Relaxed surfaces of NbMnO5 (P4/n)

Miller indices refer to the conventional cell with roughly a = 6.5 Å, c = 4.0 Å. A slab's termination, or an adsorbate's site, needn't be the most stable one. Unless it was free, the lattice is the bulk crystal's, which may come from another functional.

A (001) slab (8 Mn, 8 Nb and 40 O atoms), relaxed in r2SCAN+rVV10:
56
Lattice="6.5674 0 0 0 6.5674 0 0 0 32.8166" pbc="T T F"
O 1.642 1.642 7.246
Nb 1.642 1.642 8.936
O 6.229 1.346 9.213
O 3.622 1.938 9.213
O 1.346 3.622 9.213
O 1.938 6.229 9.213
Mn 4.926 1.642 10.189
Mn 1.642 4.926 10.189
O 4.64 0.257 11.123
O 5.211 3.027 11.123
O 3.027 4.641 11.124
O 0.257 5.211 11.124
O 1.642 1.642 11.373
Nb 4.926 4.926 11.586
Nb 1.642 1.642 13.132
O 4.926 4.926 13.339
O 6.248 1.342 13.386
O 3.603 1.941 13.386
O 1.342 3.603 13.386
O 1.941 6.248 13.386
Mn 4.926 1.642 14.365
Mn 1.642 4.926 14.365
O 4.624 0.308 15.332
O 5.227 2.976 15.332
O 2.976 4.624 15.332
O 0.308 5.227 15.332
O 1.642 1.642 15.432
Nb 4.926 4.926 15.611
Nb 1.642 1.642 17.205
O 4.926 4.926 17.385
O 6.26 1.341 17.485
O 3.591 1.943 17.485
O 1.341 3.591 17.485
O 1.943 6.26 17.485
Mn 4.926 1.642 18.452
Mn 1.642 4.926 18.452
O 4.626 0.32 19.43
O 5.225 2.964 19.43
O 2.964 4.626 19.43
O 0.32 5.225 19.43
O 1.642 1.642 19.478
Nb 4.926 4.926 19.685
Nb 1.642 1.642 21.231
O 4.926 4.926 21.444
O 6.31 1.357 21.693
O 3.541 1.927 21.693
O 1.357 3.541 21.693
O 1.927 6.31 21.693
Mn 4.926 1.642 22.628
Mn 1.642 4.926 22.628
O 4.63 0.338 23.604
O 5.221 2.946 23.604
O 2.946 4.629 23.603
O 0.338 5.222 23.603
Nb 4.926 4.926 23.88
O 4.926 4.926 25.57

A (201) slab (12 Mn, 12 Nb and 60 O atoms, net moment 4 μB), relaxed in r2SCAN+rVV10:
84
Lattice="6.5674 0 0 0 10.3959 0 0 0 30.0529" pbc="T T F"
O 6.472 9.967 7.298
O 3.473 9.546 7.524
O 1.56 5.07 7.79
Mn 1.66 9.726 7.837
O 1.445 7.906 8.068
O 1.873 1.212 8.243
Nb 5.031 9.865 8.416
O 4.469 3.826 9.048
Nb 1.631 6.286 8.985
O 3.713 6.467 8.961
O 4.906 0.958 9.394
O 6.237 5.951 9.602
O 5.37 8.441 9.679
Mn 1.603 1.638 9.829
Mn 4.922 6.84 9.978
O 0.281 2.592 10.153
O 1.264 10.368 10.303
Nb 4.818 2.816 10.379
O 2.937 2.092 10.732
O 1.967 4.942 10.705
O 1.661 7.685 10.781
O 4.549 6.72 11.535
O 3.6 9.459 11.706
O 4.917 4.017 11.839
Nb 1.575 9.141 11.782
O 5.284 1.079 12.213
Mn 1.648 4.85 12.303
O 6.22 9.027 12.262
Mn 4.889 9.994 12.597
O 1.334 3.249 12.847
O 0.293 5.737 12.767
O 1.623 0.451 13.129
O 2.971 5.322 13.242
Nb 4.94 5.506 13.267
O 2.035 8.025 13.435
O 3.605 2.153 14.103
Nb 1.639 1.917 14.185
O 4.539 9.812 14.184
O 4.913 6.994 14.341
O 6.283 1.705 14.684
O 5.255 4.23 14.681
Mn 4.923 2.605 15.035
Mn 1.645 7.839 15.018
O 1.313 6.214 15.372
O 0.285 8.739 15.369
O 1.654 3.45 15.712
O 2.029 0.632 15.869
O 2.963 8.291 15.95
Nb 4.928 8.526 15.868
O 4.533 2.419 16.618
Nb 1.627 4.938 16.786
O 3.596 5.121 16.811
O 4.944 9.993 16.924
O 5.234 7.195 17.206
O 6.274 4.706 17.286
Mn 1.679 0.45 17.456
O 0.348 1.417 17.791
Mn 4.92 5.593 17.75
O 1.284 9.365 17.84
O 1.65 6.427 18.213
O 2.967 0.985 18.347
Nb 4.992 1.303 18.271
O 2.018 3.724 18.518
O 4.906 2.759 19.272
O 4.601 5.502 19.348
O 3.631 8.352 19.32
Nb 1.75 7.628 19.674
O 5.303 0.076 19.75
O 6.287 7.852 19.9
Mn 1.645 3.603 20.075
Mn 4.965 8.806 20.224
O 1.198 2.003 20.374
O 0.33 4.493 20.451
O 1.661 9.485 20.659
O 2.098 6.618 21.004
O 2.854 3.977 21.092
Nb 4.936 4.158 21.068
Nb 1.536 0.579 21.637
O 4.694 9.232 21.81
O 5.122 2.538 21.985
Mn 4.907 0.717 22.216
O 5.008 5.374 22.263
O 3.094 0.897 22.529
O 0.095 0.476 22.755

A (201) slab (12 Mn, 12 Nb and 60 O atoms), relaxed in r2SCAN+rVV10:
84
Lattice="6.5674 0 0 0 10.3959 0 0 0 31.2652" pbc="T T F"
O 1.36 3.785 7.089
O 1.713 8.619 7.359
O 3.478 2.695 8.521
O 5.052 4.94 8.633
Nb 1.565 3.227 8.681
Mn 1.655 8.956 8.863
O 6.296 2.528 8.983
Mn 4.866 3.483 9.163
O 0.103 9.748 9.196
O 3.284 9.475 9.376
O 1.64 4.738 9.848
O 1.437 7.537 9.822
Nb 5.006 9.754 10.138
O 1.871 1.569 10.198
O 4.61 3.504 10.9
O 3.619 6.261 10.974
Nb 1.645 6.148 11.106
O 4.922 0.774 11.158
O 6.266 5.869 11.438
O 5.244 8.356 11.353
Mn 1.622 1.537 11.796
Mn 4.924 6.744 11.885
O 0.273 2.455 12.226
O 1.308 10.3 12.215
Nb 4.882 2.582 12.517
O 1.646 7.552 12.544
O 2.977 2.047 12.673
O 1.942 4.824 12.66
O 4.605 6.703 13.489
O 3.573 9.372 13.499
O 4.892 3.943 13.708
Nb 1.624 9.033 13.66
O 5.223 1.097 13.952
O 6.251 8.96 14.011
Mn 1.64 4.738 14.289
Mn 4.913 9.929 14.352
O 0.293 5.638 14.708
O 1.338 3.144 14.765
O 1.616 0.342 15
O 2.959 5.267 15.175
Nb 4.926 5.531 15.175
O 1.963 7.956 15.292
O 4.578 9.74 15.986
Nb 1.614 1.769 16.104
O 3.58 2.034 16.103
O 4.924 6.958 16.279
O 5.201 4.157 16.514
O 6.246 1.663 16.571
Mn 1.628 7.767 16.926
Mn 4.899 2.562 16.99
O 1.318 6.203 17.326
O 0.29 8.735 17.267
O 1.649 3.357 17.571
Nb 4.917 8.663 17.619
O 1.934 0.596 17.789
O 2.968 8.324 17.78
O 4.596 2.477 18.618
O 3.563 5.253 18.606
O 4.895 10.145 18.734
Nb 1.658 4.718 18.762
O 6.268 4.845 19.052
O 5.233 7.396 19.064
Mn 1.615 0.557 19.393
Mn 4.918 5.764 19.483
O 0.274 1.433 19.84
O 1.295 9.341 19.925
O 1.618 6.527 20.12
Nb 4.895 1.153 20.173
O 2.921 1.04 20.304
O 1.931 3.797 20.379
O 4.669 5.732 21.081
Nb 1.534 7.943 21.14
O 4.9 2.563 21.43
O 5.103 10.16 21.457
O 3.255 8.222 21.901
Mn 1.675 3.818 22.116
O 6.436 7.948 22.083
O 0.245 4.773 22.296
Mn 4.885 8.74 22.415
O 1.488 2.36 22.646
Nb 4.975 4.073 22.598
O 3.063 4.605 22.759
O 4.826 9.076 23.92
O 5.181 3.513 24.189

A (001) slab (12 Mn, 12 Nb and 60 O atoms), relaxed in r2SCAN+rVV10 with the first 32 atoms held:
84
Lattice="6.5674 0 0 0 6.5674 0 0 0 40.8754" pbc="T T F"
O 1.642 1.642 15.449
Nb 4.926 4.926 15.584
Nb 1.642 1.642 17.233
O 4.926 4.926 17.368
O 6.258 1.315 17.467
O 3.593 1.968 17.467
O 1.315 3.593 17.467
O 1.968 6.258 17.467
Mn 4.926 1.642 18.423
Mn 1.642 4.926 18.423
O 4.599 0.309 19.379
O 5.252 2.974 19.379
O 2.974 4.599 19.379
O 0.309 5.252 19.379
O 1.642 1.642 19.478
Nb 4.926 4.926 19.613
Nb 1.642 1.642 21.262
O 4.926 4.926 21.397
O 6.258 1.315 21.496
O 3.593 1.968 21.496
O 1.315 3.593 21.496
O 1.968 6.258 21.496
Mn 4.926 1.642 22.452
Mn 1.642 4.926 22.452
O 4.599 0.309 23.409
O 5.252 2.974 23.409
O 2.974 4.599 23.409
O 0.309 5.252 23.409
O 1.642 1.642 23.508
Nb 4.926 4.926 23.642
Nb 1.642 1.642 25.292
O 4.926 4.926 25.427
O 1.642 1.642 7.255
Nb 1.642 1.642 8.945
O 6.229 1.344 9.218
O 3.622 1.94 9.218
O 1.344 3.622 9.218
O 1.939 6.229 9.218
Mn 4.926 1.642 10.193
Mn 1.642 4.926 10.193
O 4.639 0.256 11.124
O 5.212 3.028 11.124
O 3.028 4.639 11.124
O 0.256 5.212 11.124
O 1.642 1.642 11.383
Nb 4.926 4.926 11.583
Nb 1.642 1.642 13.144
O 4.926 4.926 13.338
O 6.247 1.336 13.386
O 3.604 1.948 13.386
O 1.336 3.604 13.386
O 1.947 6.247 13.386
Mn 4.926 1.642 14.362
Mn 1.642 4.926 14.362
O 4.617 0.307 15.323
O 5.234 2.977 15.323
O 2.977 4.617 15.323
O 0.307 5.234 15.323
O 6.261 1.333 25.552
O 3.59 1.95 25.552
O 1.333 3.59 25.552
O 1.95 6.261 25.552
Mn 4.926 1.642 26.513
Mn 1.642 4.926 26.513
O 4.62 0.32 27.49
O 1.642 1.642 27.538
O 5.231 2.964 27.49
O 2.964 4.62 27.489
O 0.32 5.231 27.489
Nb 4.926 4.926 27.731
Nb 1.642 1.642 29.292
O 4.926 4.926 29.493
O 6.312 1.355 29.751
O 3.539 1.928 29.751
O 1.355 3.539 29.751
O 1.929 6.312 29.751
Mn 4.926 1.642 30.683
Mn 1.642 4.926 30.683
O 4.628 0.338 31.657
O 5.223 2.945 31.657
O 2.945 4.628 31.657
O 0.338 5.223 31.657
Nb 4.926 4.926 31.93
O 4.926 4.926 33.62
